Relaxed surfaces of La2Pd4Cu3 (C2/m)

Miller indices refer to the conventional cell with roughly a = 5.3 Å, b = 9.3 Å, c = 7.0 Å, beta = 108.8°. A slab's termination, or an adsorbate's site, needn't be the most stable one. Unless it was free, the lattice is the bulk crystal's, which may come from another functional.

A (001) slab with H added as an adsorbate (6 Cu, 1 H, 4 La and 8 Pd atoms), relaxed in r2SCAN with the first 12 atoms held:
19
Lattice="5.2279 0 0 2.6139 4.5456 0 0 0 26.7382" pbc="T T F"
La 4.202 0 6.462
Pd 1.582 1.512 6.72
Pd 4.196 3.034 6.72
Cu 1.599 0 8.811
Cu 2.894 2.268 8.793
Cu 5.508 2.278 8.793
La 4.257 0 10.633
Pd 1.57 1.543 10.984
Pd 4.184 3.003 10.984
Pd 4.839 1.543 13.254
Pd 2.226 3.003 13.254
La 2.153 0 13.605
Cu 4.815 0.006 15.432
Cu 6.137 2.285 15.427
Cu 3.523 2.272 15.454
Pd 4.868 1.534 17.537
Pd 2.208 3.037 17.539
La 2.231 0.015 17.769
H 6.15 2.289 18.628

A (001) slab with CO added as an adsorbate (1 C, 6 Cu, 4 La, 1 O and 8 Pd atoms), relaxed in r2SCAN with the first 12 atoms held:
20
Lattice="5.2279 0 0 2.6139 4.5456 0 0 0 26.7382" pbc="T T F"
La 4.202 0 6.462
Pd 1.582 1.512 6.72
Pd 4.196 3.034 6.72
Cu 1.599 0 8.811
Cu 2.894 2.268 8.793
Cu 5.508 2.278 8.793
La 4.257 0 10.633
Pd 1.57 1.543 10.984
Pd 4.184 3.003 10.984
Pd 4.839 1.543 13.254
Pd 2.226 3.003 13.254
La 2.153 0 13.605
Cu 4.787 0 15.385
Cu 3.511 2.263 15.441
Cu 6.125 2.283 15.441
Pd 4.821 1.494 17.511
Pd 2.207 3.052 17.511
La 2.169 0 18.201
C 4.892 0 19.044
O 3.991 0 19.881

A (001) slab with CO added as an adsorbate (1 C, 6 Cu, 4 La, 1 O and 8 Pd atoms), relaxed in r2SCAN with the first 12 atoms held:
20
Lattice="5.2279 0 0 2.6139 4.5456 0 0 0 26.7382" pbc="T T F"
La 4.202 0 6.462
Pd 1.582 1.512 6.72
Pd 4.196 3.034 6.72
Cu 1.599 0 8.811
Cu 2.894 2.268 8.793
Cu 5.508 2.278 8.793
La 4.257 0 10.633
Pd 1.57 1.543 10.984
Pd 4.184 3.003 10.984
Pd 4.839 1.543 13.254
Pd 2.226 3.003 13.254
La 2.153 0 13.605
Cu 4.818 0.03 15.426
Cu 3.531 2.292 15.449
Cu 6.129 2.307 15.442
Pd 2.234 3.081 17.509
Pd 4.857 1.557 17.598
La 2.239 0.044 17.704
C 4.84 1.592 19.498
O 4.835 1.588 20.654

A (001) slab (6 Cu, 4 La and 8 Pd atoms), relaxed in r2SCAN with the first 12 atoms held:
18
Lattice="5.2279 0 0 2.6139 4.5456 0 0 0 26.7382" pbc="T T F"
La 4.202 0 6.462
Pd 1.582 1.512 6.72
Pd 4.196 3.034 6.72
Cu 1.599 0 8.811
Cu 2.894 2.268 8.793
Cu 5.508 2.278 8.793
La 4.257 0 10.633
Pd 1.57 1.543 10.984
Pd 4.184 3.003 10.984
Pd 4.839 1.543 13.254
Pd 2.226 3.003 13.254
La 2.153 0 13.605
Cu 4.811 0 15.43
Cu 3.517 2.267 15.453
Cu 6.131 2.279 15.453
Pd 4.83 1.507 17.527
Pd 2.216 3.039 17.527
La 2.221 0 17.805
